Relaxed structures from a DFT study of the etch step (*O)2SiF2 + HF(g) + HF(g) → (*O)SiF3 + *OH + HF(g) (HF breaking the Si-O back bond, with a second HF as the proton's relay; once the site has reacted with 1 HF) on amorphous SiO2 with 1.4 free OH per nm²

They can include metastable forms, forms that only their symmetry keeps from distorting, and reference structures, such as a clean host or a free molecule. Many lattices were held, and may come from another functional. Learned potentials proposed many of the starting structures, and made any amorphous part.

A slab (4 F, 10 H, 57 O and 29 Si atoms), relaxed in r2SCAN+rVV10 with the first 34 atoms held:
100
Lattice="12.0481 0 0 -0.1842 12.0409 0 0 0 25" pbc="T T F"
H 6.495 8.504 6
H 1.397 2.37 6.221
H 5.891 4.253 6.189
H 11.44 11.547 6.235
O 0.269 11.591 6.618
O 0.771 2.226 6.933
O 8.161 3.645 7.092
H 10.633 4.226 7.212
Si 6.606 3.958 7.436
Si 6.571 8.685 7.449
Si 0.771 0.764 7.654
O 7.192 10.182 7.744
H 2.94 4.14 7.884
Si 9.444 3.98 8.027
O 5.941 2.668 8.148
O 7.549 7.546 8.092
O 5.076 8.57 8.086
O 2.237 0.405 8.21
O 6.488 5.182 8.481
O 9.145 0.083 8.704
O 11.695 0.874 8.784
O 9.067 5.368 8.81
O 3.884 10.753 8.875
O 9.703 2.679 8.951
Si 7.654 6.183 8.968
Si 7.948 10.878 9.001
Si 3.326 0.06 9.347
Si 10.2 1.178 9.301
Si 4.285 9.267 9.312
O 8.806 9.659 9.647
O 2.968 8.441 9.835
O 6.863 11.426 10.101
O 5.329 9.28 10.562
O 2.308 11.819 10.685
Si 2.981 4.268 9.36
O 2.969 5.867 9.492
O 4.476 1.149 9.644
Si 5.361 2.494 9.661
O 4.371 3.718 10.003
O 1.77 3.583 10.223
O 7.347 6.431 10.528
Si 2.835 7.022 10.585
O 6.552 2.485 10.786
O 10.322 1.044 10.888
Si 9.235 9.49 11.214
O 1.395 6.802 11.317
O 4.134 7.019 11.569
O 10.703 10.039 11.572
O 9.043 3.155 11.698
O 9.049 7.976 11.716
Si 7.094 11.494 11.69
O 11.749 3.108 11.813
Si 1.319 3.279 11.767
Si 4.993 8.373 11.9
Si 10.393 2.25 11.983
Si 7.604 2.486 12.019
Si 7.707 7.085 11.958
O 8.165 10.367 12.044
Si 2.062 0.262 12.185
O 7.992 0.852 12.27
O 2.052 1.905 12.267
O 6.435 7.962 12.459
O 0.364 11.822 12.507
O 5.792 11.434 12.622
O 1.685 4.598 12.689
Si 1.196 6.161 12.805
O 4.047 9.233 12.869
Si 11.371 10.658 12.93
O 8.05 5.989 13.081
O 2.886 11.614 13.269
O 10.265 1.524 13.394
O 7.045 2.996 13.434
O 11.76 6.177 13.505
O 0.19 9.438 13.572
O 1.984 7.272 13.715
O 10.162 11.204 13.905
Si 9.2 0.383 14.028
Si 3.565 10.301 13.975
Si 6.081 11.592 14.257
Si 1.257 8.561 14.439
O 7.7 11.277 14.424
Si 8.357 6.248 14.669
O 6.005 1.044 14.787
F 9.305 4.897 14.817
F 7.678 7.739 14.759
Si 7.116 2.232 14.904
O 2.443 9.559 14.907
O 4.882 10.681 14.865
O 8.565 1.493 15.078
Si 11.462 6.557 15.073
O 9.869 7.141 15.106
H 9.687 8.101 15.341
H 8.606 9.985 15.287
O 0.312 7.824 15.554
F 7.333 5.699 15.792
F 9.225 9.532 15.854
H 11.089 4.595 16.006
O 6.728 3.163 16.128
H 6.968 4.101 16.127
O 11.673 5.355 16.106

A slab (4 F, 10 H, 57 O and 29 Si atoms), relaxed in r2SCAN+rVV10 with the first 34 atoms held:
100
Lattice="12.0481 0 0 -0.1842 12.0409 0 0 0 25" pbc="T T F"
H 6.495 8.504 6
H 1.397 2.37 6.221
H 5.891 4.253 6.189
H 11.44 11.547 6.235
O 0.269 11.591 6.618
O 0.771 2.226 6.933
O 8.161 3.645 7.092
H 10.633 4.226 7.212
Si 6.606 3.958 7.436
Si 6.571 8.685 7.449
Si 0.771 0.764 7.654
O 7.192 10.182 7.744
H 2.94 4.14 7.884
Si 9.444 3.98 8.027
O 5.941 2.668 8.148
O 7.549 7.546 8.092
O 5.076 8.57 8.086
O 2.237 0.405 8.21
O 6.488 5.182 8.481
O 9.145 0.083 8.704
O 11.695 0.874 8.784
O 9.067 5.368 8.81
O 3.884 10.753 8.875
O 9.703 2.679 8.951
Si 7.654 6.183 8.968
Si 7.948 10.878 9.001
Si 3.326 0.06 9.347
Si 10.2 1.178 9.301
Si 4.285 9.267 9.312
O 8.806 9.659 9.647
O 2.968 8.441 9.835
O 6.863 11.426 10.101
O 5.329 9.28 10.562
O 2.308 11.819 10.685
Si 2.939 4.271 9.361
O 2.949 5.87 9.494
O 4.485 1.15 9.651
Si 5.344 2.519 9.665
O 4.327 3.72 9.996
O 1.727 3.584 10.229
O 7.334 6.449 10.524
Si 2.843 7.023 10.595
O 6.511 2.619 10.816
O 10.304 1.016 10.885
Si 9.255 9.509 11.218
O 1.419 6.813 11.343
O 4.167 7.02 11.556
O 10.719 10.038 11.623
O 9.053 3.15 11.717
O 9.045 7.988 11.701
Si 7.1 11.509 11.677
Si 1.303 3.269 11.784
O 11.739 3.04 11.868
Si 7.703 7.122 11.935
Si 4.995 8.386 11.903
Si 10.37 2.199 11.994
Si 7.591 2.51 12.024
O 8.214 10.423 12.043
Si 2.068 0.257 12.194
O 7.885 0.898 12.183
O 2.069 1.901 12.265
O 6.451 8.006 12.491
O 0.367 11.83 12.536
O 5.809 11.357 12.62
O 1.657 4.591 12.694
Si 1.196 6.168 12.83
O 4.046 9.23 12.876
Si 11.427 10.619 12.979
O 7.931 6.002 13.079
O 2.898 11.607 13.278
O 10.197 1.419 13.38
O 7.168 2.997 13.513
O 11.756 6.243 13.468
O 0.315 9.42 13.53
O 2.045 7.234 13.743
Si 3.575 10.295 13.991
O 10.262 11.126 14.055
Si 9.291 0.28 14.177
Si 6.1 11.565 14.232
O 7.73 11.256 14.413
Si 1.317 8.524 14.463
Si 7.452 6.012 14.606
O 6.062 1.028 14.742
F 6.041 5.31 14.737
O 9.846 7.49 14.719
Si 7.211 2.164 14.945
O 2.492 9.538 14.944
O 4.905 10.677 14.873
Si 11.272 6.767 14.966
O 8.638 1.405 15.208
F 7.211 7.423 15.243
H 9.553 8.208 15.312
H 8.346 10.073 15.443
F 8.45 5.17 15.479
O 0.337 7.832 15.55
O 11.238 5.534 16.005
H 6.2 3.732 16.145
H 10.406 5.068 16.117
F 8.795 9.556 16.103
O 6.89 3.068 16.224

A slab (4 F, 10 H, 57 O and 29 Si atoms), relaxed in r2SCAN+rVV10 with the first 34 atoms held:
100
Lattice="12.0481 0 0 -0.1842 12.0409 0 0 0 25" pbc="T T F"
H 6.495 8.504 6
H 1.397 2.37 6.221
H 5.891 4.253 6.189
H 11.44 11.547 6.235
O 0.269 11.591 6.618
O 0.771 2.226 6.933
O 8.161 3.645 7.092
H 10.633 4.226 7.212
Si 6.606 3.958 7.436
Si 6.571 8.685 7.449
Si 0.771 0.764 7.654
O 7.192 10.182 7.744
H 2.94 4.14 7.884
Si 9.444 3.98 8.027
O 5.941 2.668 8.148
O 7.549 7.546 8.092
O 5.076 8.57 8.086
O 2.237 0.405 8.21
O 6.488 5.182 8.481
O 9.145 0.083 8.704
O 11.695 0.874 8.784
O 9.067 5.368 8.81
O 3.884 10.753 8.875
O 9.703 2.679 8.951
Si 7.654 6.183 8.968
Si 7.948 10.878 9.001
Si 3.326 0.06 9.347
Si 10.2 1.178 9.301
Si 4.285 9.267 9.312
O 8.806 9.659 9.647
O 2.968 8.441 9.835
O 6.863 11.426 10.101
O 5.329 9.28 10.562
O 2.308 11.819 10.685
Si 2.928 4.27 9.358
O 2.946 5.869 9.486
O 4.485 1.15 9.654
Si 5.334 2.524 9.654
O 4.313 3.716 9.994
O 1.715 3.581 10.225
O 7.358 6.44 10.532
Si 2.858 7.022 10.587
O 6.522 2.665 10.776
O 10.324 1.035 10.884
Si 9.237 9.535 11.226
O 1.438 6.805 11.343
O 4.175 7.02 11.549
O 10.688 10.093 11.641
O 9.072 3.168 11.729
O 9.065 8.011 11.711
Si 7.078 11.528 11.681
Si 1.323 3.258 11.787
O 11.757 3.043 11.912
Si 7.745 7.103 11.946
Si 5.027 8.367 11.909
Si 10.382 2.201 12.008
Si 7.604 2.515 11.965
O 8.165 10.413 12.047
O 7.892 0.923 12.113
Si 2.069 0.249 12.194
O 2.089 1.893 12.263
O 6.473 7.951 12.5
O 5.779 11.447 12.622
O 0.364 11.845 12.553
O 1.724 4.574 12.688
Si 1.246 6.141 12.819
O 4.103 9.215 12.907
O 8.138 5.993 13.047
Si 11.407 10.649 13.001
O 2.894 11.584 13.266
O 10.187 1.404 13.378
O 7.084 3.014 13.439
H 6.001 4.173 13.382
F 5.323 4.857 13.374
O 11.801 6.159 13.46
O 0.292 9.427 13.518
O 2.037 7.232 13.753
Si 3.589 10.291 13.994
O 10.264 11.141 14.105
Si 9.274 0.289 14.21
Si 6.09 11.641 14.241
Si 1.291 8.531 14.445
O 7.71 11.352 14.367
Si 8.648 5.894 14.565
O 6.051 1.1 14.791
F 9.216 4.425 14.76
Si 7.214 2.234 14.947
H 4.799 4.903 14.897
O 2.481 9.53 14.928
O 4.899 10.734 14.876
Si 11.427 6.557 15.022
O 9.834 6.903 14.961
O 8.64 1.482 15.197
F 7.432 6.117 15.525
O 0.271 7.833 15.51
F 4.671 4.708 15.815
H 11.224 4.553 15.992
O 11.751 5.355 16.046
O 6.946 3.281 16.11
H 6.117 3.793 16.153

A slab (4 F, 10 H, 57 O and 29 Si atoms), relaxed in r2SCAN+rVV10 with the first 34 atoms held:
100
Lattice="12.0481 0 0 -0.1842 12.0409 0 0 0 25" pbc="T T F"
H 6.495 8.504 6
H 1.397 2.37 6.221
H 5.891 4.253 6.189
H 11.44 11.547 6.235
O 0.269 11.591 6.618
O 0.771 2.226 6.933
O 8.161 3.645 7.092
H 10.633 4.226 7.212
Si 6.606 3.958 7.436
Si 6.571 8.685 7.449
Si 0.771 0.764 7.654
O 7.192 10.182 7.744
H 2.94 4.14 7.884
Si 9.444 3.98 8.027
O 5.941 2.668 8.148
O 7.549 7.546 8.092
O 5.076 8.57 8.086
O 2.237 0.405 8.21
O 6.488 5.182 8.481
O 9.145 0.083 8.704
O 11.695 0.874 8.784
O 9.067 5.368 8.81
O 3.884 10.753 8.875
O 9.703 2.679 8.951
Si 7.654 6.183 8.968
Si 7.948 10.878 9.001
Si 3.326 0.06 9.347
Si 10.2 1.178 9.301
Si 4.285 9.267 9.312
O 8.806 9.659 9.647
O 2.968 8.441 9.835
O 6.863 11.426 10.101
O 5.329 9.28 10.562
O 2.308 11.819 10.685
Si 2.916 4.262 9.36
O 2.911 5.862 9.505
O 4.483 1.154 9.656
Si 5.34 2.529 9.665
O 4.303 3.717 9.991
O 1.7 3.573 10.228
O 7.37 6.442 10.533
Si 2.859 7.027 10.592
O 6.506 2.69 10.804
O 10.327 1.028 10.881
Si 9.251 9.538 11.221
O 1.451 6.841 11.386
O 4.177 7.017 11.555
O 10.711 10.077 11.632
O 9.064 3.162 11.732
O 9.077 8.014 11.713
Si 7.087 11.529 11.681
Si 1.304 3.242 11.787
O 11.744 3.027 11.933
Si 7.753 7.115 11.944
Si 5.03 8.374 11.906
Si 10.359 2.184 12.016
Si 7.585 2.53 12.011
O 8.199 10.434 12.036
O 7.867 0.93 12.093
Si 2.072 0.246 12.194
O 2.086 1.889 12.267
O 6.477 7.961 12.476
O 5.804 11.392 12.641
O 0.374 11.833 12.557
O 1.711 4.567 12.689
Si 1.248 6.129 12.83
O 4.078 9.206 12.896
Si 11.422 10.632 12.994
O 8.121 6.01 13.059
O 2.894 11.583 13.27
O 10.17 1.358 13.37
O 7.154 2.984 13.506
O 11.81 6.196 13.471
O 0.323 9.398 13.485
O 2.071 7.19 13.818
Si 3.598 10.296 13.991
O 10.307 11.105 14.124
Si 9.299 0.24 14.24
H 3.664 7.017 14.332
Si 6.129 11.585 14.261
O 7.748 11.297 14.362
Si 8.692 5.812 14.535
Si 1.29 8.537 14.459
F 9.356 4.373 14.626
F 4.556 6.887 14.64
O 6.103 1.037 14.825
O 2.494 9.515 14.93
O 4.895 10.715 14.883
Si 7.256 2.185 14.96
Si 11.429 6.559 15.04
O 9.828 6.855 14.996
H 5.943 7.93 15.112
O 8.68 1.409 15.25
F 6.717 8.43 15.267
O 0.264 7.847 15.519
F 7.5 5.804 15.566
H 11.317 4.537 15.987
O 11.812 5.359 16.045
H 6.77 4.093 16.055
O 6.944 3.158 16.187

A slab (4 F, 10 H, 57 O and 29 Si atoms), relaxed in r2SCAN+rVV10 with the first 34 atoms held:
100
Lattice="12.0481 0 0 -0.1842 12.0409 0 0 0 25" pbc="T T F"
H 6.495 8.504 6
H 1.397 2.37 6.221
H 5.891 4.253 6.189
H 11.44 11.547 6.235
O 0.269 11.591 6.618
O 0.771 2.226 6.933
O 8.161 3.645 7.092
H 10.633 4.226 7.212
Si 6.606 3.958 7.436
Si 6.571 8.685 7.449
Si 0.771 0.764 7.654
O 7.192 10.182 7.744
H 2.94 4.14 7.884
Si 9.444 3.98 8.027
O 5.941 2.668 8.148
O 7.549 7.546 8.092
O 5.076 8.57 8.086
O 2.237 0.405 8.21
O 6.488 5.182 8.481
O 9.145 0.083 8.704
O 11.695 0.874 8.784
O 9.067 5.368 8.81
O 3.884 10.753 8.875
O 9.703 2.679 8.951
Si 7.654 6.183 8.968
Si 7.948 10.878 9.001
Si 3.326 0.06 9.347
Si 10.2 1.178 9.301
Si 4.285 9.267 9.312
O 8.806 9.659 9.647
O 2.968 8.441 9.835
O 6.863 11.426 10.101
O 5.329 9.28 10.562
O 2.308 11.819 10.685
Si 2.924 4.263 9.355
O 2.927 5.863 9.482
O 4.483 1.153 9.655
Si 5.34 2.527 9.662
O 4.31 3.718 9.992
O 1.71 3.57 10.218
O 7.39 6.428 10.541
Si 2.845 7.02 10.577
O 6.514 2.673 10.794
O 10.328 1.034 10.884
Si 9.244 9.546 11.225
O 1.42 6.811 11.333
O 4.155 7.01 11.547
O 10.701 10.09 11.638
O 9.067 3.174 11.717
O 9.072 8.024 11.72
Si 7.084 11.538 11.68
Si 1.314 3.247 11.779
O 11.751 3.042 11.916
Si 5.013 8.362 11.898
Si 10.367 2.203 12.007
Si 7.593 2.534 11.999
Si 7.752 7.12 11.95
O 8.181 10.43 12.043
O 7.887 0.933 12.106
Si 2.076 0.245 12.196
O 2.085 1.889 12.265
O 6.45 7.923 12.465
O 5.791 11.43 12.63
O 0.379 11.83 12.564
O 1.724 4.571 12.673
Si 1.244 6.134 12.8
O 4.087 9.206 12.898
Si 11.408 10.646 13.004
O 8.154 6.043 13.09
O 2.904 11.583 13.268
O 10.178 1.407 13.379
O 7.147 3.008 13.483
O 11.798 6.137 13.461
O 0.269 9.408 13.54
O 2.025 7.222 13.745
Si 3.599 10.287 13.991
O 10.274 11.143 14.104
Si 9.28 0.288 14.224
Si 6.106 11.62 14.248
Si 1.296 8.527 14.444
O 7.727 11.333 14.373
Si 8.715 5.862 14.564
F 9.375 4.42 14.652
O 6.07 1.071 14.813
F 7.485 8.485 14.821
Si 7.22 2.221 14.942
O 2.483 9.524 14.922
O 4.905 10.716 14.877
Si 11.505 6.498 15.037
O 9.893 6.87 15.066
O 8.65 1.457 15.229
H 8.051 9.023 15.349
O 0.298 7.802 15.527
F 7.552 5.849 15.628
H 11.417 4.444 15.914
H 9.712 8.362 15.947
O 11.859 5.289 16.037
H 6.908 4.147 16.084
O 6.85 3.191 16.155
F 9.407 9.184 16.298

A slab (4 F, 10 H, 57 O and 29 Si atoms), relaxed in r2SCAN+rVV10 with the first 34 atoms held:
100
Lattice="12.0481 0 0 -0.1842 12.0409 0 0 0 25" pbc="T T F"
H 6.495 8.504 6
H 1.397 2.37 6.221
H 5.891 4.253 6.189
H 11.44 11.547 6.235
O 0.269 11.591 6.618
O 0.771 2.226 6.933
O 8.161 3.645 7.092
H 10.633 4.226 7.212
Si 6.606 3.958 7.436
Si 6.571 8.685 7.449
Si 0.771 0.764 7.654
O 7.192 10.182 7.744
H 2.94 4.14 7.884
Si 9.444 3.98 8.027
O 5.941 2.668 8.148
O 7.549 7.546 8.092
O 5.076 8.57 8.086
O 2.237 0.405 8.21
O 6.488 5.182 8.481
O 9.145 0.083 8.704
O 11.695 0.874 8.784
O 9.067 5.368 8.81
O 3.884 10.753 8.875
O 9.703 2.679 8.951
Si 7.654 6.183 8.968
Si 7.948 10.878 9.001
Si 3.326 0.06 9.347
Si 10.2 1.178 9.301
Si 4.285 9.267 9.312
O 8.806 9.659 9.647
O 2.968 8.441 9.835
O 6.863 11.426 10.101
O 5.329 9.28 10.562
O 2.308 11.819 10.685
Si 2.928 4.261 9.355
O 2.938 5.861 9.482
O 4.482 1.151 9.653
Si 5.341 2.522 9.66
O 4.311 3.714 9.994
O 1.71 3.573 10.216
O 7.377 6.443 10.538
Si 2.862 7.018 10.575
O 6.516 2.658 10.785
O 10.33 1.043 10.886
Si 9.236 9.538 11.224
O 1.441 6.816 11.337
O 4.173 7.008 11.544
O 10.692 10.098 11.62
O 9.057 3.176 11.719
O 9.076 8.015 11.715
Si 7.081 11.533 11.682
Si 1.315 3.247 11.775
O 11.75 3.053 11.914
Si 5.025 8.363 11.903
Si 10.364 2.215 12.007
Si 7.587 2.526 11.997
Si 7.755 7.114 11.956
O 8.167 10.416 12.042
O 7.896 0.925 12.108
Si 2.071 0.247 12.192
O 2.085 1.89 12.263
O 6.461 7.934 12.491
O 0.367 11.845 12.548
O 5.78 11.433 12.623
O 1.735 4.567 12.673
Si 1.247 6.126 12.792
O 4.077 9.196 12.896
Si 11.39 10.667 12.982
O 8.15 6.008 13.066
O 2.888 11.575 13.267
O 10.178 1.431 13.386
O 11.792 6.13 13.418
O 7.104 2.993 13.468
O 0.255 9.43 13.525
O 1.995 7.212 13.771
Si 3.587 10.28 13.986
O 10.255 11.16 14.076
Si 9.259 0.307 14.207
Si 6.095 11.617 14.244
Si 1.268 8.535 14.423
O 7.715 11.348 14.356
Si 8.684 5.787 14.55
F 9.257 4.308 14.641
O 6.043 1.062 14.818
F 8.004 8.52 14.794
Si 7.186 2.221 14.936
O 2.461 9.518 14.916
O 4.896 10.702 14.869
Si 11.492 6.447 15
O 9.897 6.703 15.073
O 8.624 1.468 15.217
H 8.729 8.847 15.299
O 0.203 7.835 15.49
F 7.49 5.839 15.581
H 11.613 4.407 15.902
O -0.037 5.279 15.978
O 6.794 3.187 16.145
H 6.886 4.142 16.091
H 10.889 8.836 16.063
F 10.09 9.286 16.295

A slab (3 F, 9 H, 57 O and 29 Si atoms), relaxed in r2SCAN+rVV10 with the first 34 atoms held:
98
Lattice="12.0481 0 0 -0.1842 12.0409 0 0 0 25" pbc="T T F"
H 6.495 8.504 6
H 1.397 2.37 6.221
H 5.891 4.253 6.189
H 11.44 11.547 6.235
O 0.269 11.591 6.618
O 0.771 2.226 6.933
O 8.161 3.645 7.092
H 10.633 4.226 7.212
Si 6.606 3.958 7.436
Si 6.571 8.685 7.449
Si 0.771 0.764 7.654
O 7.192 10.182 7.744
H 2.94 4.14 7.884
Si 9.444 3.98 8.027
O 5.941 2.668 8.148
O 7.549 7.546 8.092
O 5.076 8.57 8.086
O 2.237 0.405 8.21
O 6.488 5.182 8.481
O 9.145 0.083 8.704
O 11.695 0.874 8.784
O 9.067 5.368 8.81
O 3.884 10.753 8.875
O 9.703 2.679 8.951
Si 7.654 6.183 8.968
Si 7.948 10.878 9.001
Si 3.326 0.06 9.347
Si 10.2 1.178 9.301
Si 4.285 9.267 9.312
O 8.806 9.659 9.647
O 2.968 8.441 9.835
O 6.863 11.426 10.101
O 5.329 9.28 10.562
O 2.308 11.819 10.685
Si 2.931 4.275 9.359
O 2.941 5.873 9.495
O 4.482 1.154 9.655
Si 5.339 2.526 9.659
O 4.314 3.719 9.993
O 1.717 3.595 10.232
O 7.342 6.455 10.514
Si 2.841 7.028 10.593
O 6.52 2.67 10.785
O 10.346 1.05 10.883
Si 9.208 9.513 11.241
O 1.41 6.813 11.339
O 4.147 7.029 11.57
O 9.079 3.21 11.718
O 9.043 7.986 11.723
O 10.656 10.073 11.685
Si 7.086 11.547 11.68
Si 1.315 3.276 11.79
O 11.748 3.079 11.909
Si 5.03 8.366 11.91
O 7.952 0.932 12.044
Si 10.382 2.221 11.995
Si 7.61 2.521 11.973
Si 7.727 7.061 11.958
O 8.121 10.384 12.052
Si 2.067 0.256 12.191
O 2.066 1.902 12.266
O 6.457 7.911 12.503
O 0.37 11.824 12.549
O 5.791 11.551 12.639
O 1.695 4.597 12.702
H 8.645 5.21 12.788
Si 1.228 6.17 12.827
O 4.137 9.251 12.905
O 8.029 5.907 13.046
Si 11.404 10.644 13.022
O 2.905 11.612 13.264
O 10.191 1.445 13.379
O 7.19 2.986 13.46
O 11.792 6.205 13.513
O 0.281 9.427 13.576
O 2.053 7.262 13.726
Si 3.626 10.33 13.986
O 10.287 11.177 14.133
Si 9.304 0.329 14.236
O 7.736 11.408 14.35
Si 6.115 11.707 14.26
Si 1.341 8.554 14.462
O 6.101 1.139 14.892
O 2.526 9.559 14.923
O 4.924 10.784 14.875
Si 7.267 2.279 14.952
O 9.925 7.28 14.992
Si 11.425 6.666 15.053
F 7.564 8.341 15.055
O 8.695 1.506 15.25
O 0.402 7.823 15.577
Si 8.592 7.463 15.838
H 11.085 4.605 15.913
H 7.149 4.28 15.978
O 6.956 3.346 16.099
O 11.522 5.439 16.096
F 7.922 6.068 16.155
F 8.873 8.15 17.217

A slab (3 F, 9 H, 57 O and 29 Si atoms), relaxed in r2SCAN+rVV10 with the first 34 atoms held:
98
Lattice="12.0481 0 0 -0.1842 12.0409 0 0 0 25" pbc="T T F"
H 6.495 8.504 6
H 1.397 2.37 6.221
H 5.891 4.253 6.189
H 11.44 11.547 6.235
O 0.269 11.591 6.618
O 0.771 2.226 6.933
O 8.161 3.645 7.092
H 10.633 4.226 7.212
Si 6.606 3.958 7.436
Si 6.571 8.685 7.449
Si 0.771 0.764 7.654
O 7.192 10.182 7.744
H 2.94 4.14 7.884
Si 9.444 3.98 8.027
O 5.941 2.668 8.148
O 7.549 7.546 8.092
O 5.076 8.57 8.086
O 2.237 0.405 8.21
O 6.488 5.182 8.481
O 9.145 0.083 8.704
O 11.695 0.874 8.784
O 9.067 5.368 8.81
O 3.884 10.753 8.875
O 9.703 2.679 8.951
Si 7.654 6.183 8.968
Si 7.948 10.878 9.001
Si 3.326 0.06 9.347
Si 10.2 1.178 9.301
Si 4.285 9.267 9.312
O 8.806 9.659 9.647
O 2.968 8.441 9.835
O 6.863 11.426 10.101
O 5.329 9.28 10.562
O 2.308 11.819 10.685
Si 2.936 4.279 9.358
O 2.954 5.877 9.493
O 4.481 1.154 9.654
Si 5.336 2.525 9.654
O 4.317 3.72 9.994
O 1.723 3.606 10.235
O 7.337 6.446 10.521
Si 2.841 7.029 10.592
O 6.52 2.663 10.774
O 10.343 1.026 10.881
Si 9.21 9.511 11.242
O 1.405 6.813 11.327
O 4.14 7.035 11.578
O 9.088 3.178 11.653
O 9.037 7.989 11.736
O 10.662 10.065 11.682
Si 7.082 11.544 11.68
Si 1.312 3.281 11.787
Si 7.626 2.532 11.945
O 11.751 3.068 11.885
Si 5.027 8.373 11.912
Si 10.385 2.217 11.978
Si 7.732 7.054 11.965
O 7.915 0.937 12.092
O 8.137 10.401 12.054
Si 2.061 0.261 12.188
O 2.068 1.908 12.264
O 6.453 7.915 12.495
O 0.364 11.831 12.546
O 5.781 11.512 12.626
O 1.674 4.605 12.708
Si 1.213 6.183 12.818
O 4.139 9.256 12.916
Si 11.395 10.652 13.02
O 8.144 5.949 13.06
H 7.622 5.151 13.213
O 2.896 11.616 13.264
O 10.192 1.448 13.364
O 7.211 3.086 13.419
O 11.783 6.24 13.506
O 0.276 9.441 13.586
O 2.053 7.271 13.714
Si 3.622 10.341 13.989
O 10.268 11.185 14.12
Si 9.286 0.344 14.212
Si 6.104 11.723 14.24
O 7.719 11.418 14.365
Si 1.34 8.56 14.456
O 6.083 1.191 14.785
Si 7.255 2.32 14.901
O 2.526 9.562 14.927
O 4.91 10.821 14.882
Si 11.36 6.721 15.018
O 9.899 7.413 14.961
F 7.489 8.351 15.126
O 8.669 1.54 15.205
O 0.406 7.814 15.568
Si 8.565 7.46 15.826
O 11.195 5.477 16.036
O 6.876 3.361 16.052
H 7.333 4.204 16.136
F 7.943 6.025 16.052
H 11.963 4.991 16.343
F 8.833 8.049 17.254

A slab (3 F, 9 H, 57 O and 29 Si atoms), relaxed in r2SCAN+rVV10 with the first 34 atoms held:
98
Lattice="12.0481 0 0 -0.1842 12.0409 0 0 0 25" pbc="T T F"
H 6.495 8.504 6
H 1.397 2.37 6.221
H 5.891 4.253 6.189
H 11.44 11.547 6.235
O 0.269 11.591 6.618
O 0.771 2.226 6.933
O 8.161 3.645 7.092
H 10.633 4.226 7.212
Si 6.606 3.958 7.436
Si 6.571 8.685 7.449
Si 0.771 0.764 7.654
O 7.192 10.182 7.744
H 2.94 4.14 7.884
Si 9.444 3.98 8.027
O 5.941 2.668 8.148
O 7.549 7.546 8.092
O 5.076 8.57 8.086
O 2.237 0.405 8.21
O 6.488 5.182 8.481
O 9.145 0.083 8.704
O 11.695 0.874 8.784
O 9.067 5.368 8.81
O 3.884 10.753 8.875
O 9.703 2.679 8.951
Si 7.654 6.183 8.968
Si 7.948 10.878 9.001
Si 3.326 0.06 9.347
Si 10.2 1.178 9.301
Si 4.285 9.267 9.312
O 8.806 9.659 9.647
O 2.968 8.441 9.835
O 6.863 11.426 10.101
O 5.329 9.28 10.562
O 2.308 11.819 10.685
Si 2.931 4.28 9.358
O 2.95 5.878 9.493
O 4.481 1.154 9.655
Si 5.332 2.527 9.652
O 4.312 3.72 9.994
O 1.719 3.608 10.236
O 7.34 6.444 10.521
Si 2.837 7.03 10.592
O 6.516 2.673 10.772
O 10.341 1.022 10.882
Si 9.21 9.509 11.242
O 1.401 6.82 11.325
O 4.136 7.035 11.578
O 9.087 3.179 11.654
O 9.038 7.987 11.734
O 10.663 10.063 11.686
Si 7.085 11.545 11.678
Si 1.307 3.286 11.79
Si 7.624 2.535 11.938
O 11.747 3.061 11.888
Si 5.027 8.37 11.91
Si 10.381 2.214 11.976
Si 7.735 7.05 11.968
O 7.915 0.941 12.079
O 8.138 10.402 12.055
Si 2.062 0.266 12.188
O 2.069 1.913 12.264
O 6.45 7.904 12.49
O 0.363 11.838 12.544
O 5.787 11.52 12.63
O 1.653 4.613 12.707
Si 1.199 6.194 12.817
O 4.148 9.259 12.917
Si 11.405 10.65 13.018
O 8.154 5.94 13.058
H 7.563 5.217 13.3
O 2.897 11.618 13.263
O 10.18 1.45 13.368
O 7.206 3.072 13.418
O 11.757 6.284 13.475
O 0.296 9.448 13.579
O 2.05 7.271 13.712
Si 3.625 10.343 13.988
O 10.281 11.182 14.127
Si 9.301 0.335 14.223
Si 6.11 11.723 14.242
O 7.728 11.424 14.364
Si 1.349 8.56 14.46
O 6.104 1.19 14.806
Si 7.283 2.316 14.887
O 9.916 7.591 14.859
O 2.536 9.563 14.93
O 4.912 10.828 14.884
Si 11.326 6.791 14.979
F 7.49 8.519 14.988
O 8.687 1.531 15.234
O 0.402 7.827 15.566
Si 8.663 7.882 15.803
O 7.005 3.496 15.941
H 10.547 4.894 15.878
O 11.22 5.564 16.023
F 8.142 6.556 16.469
H 7.181 3.356 16.873
F 9.036 8.88 16.956
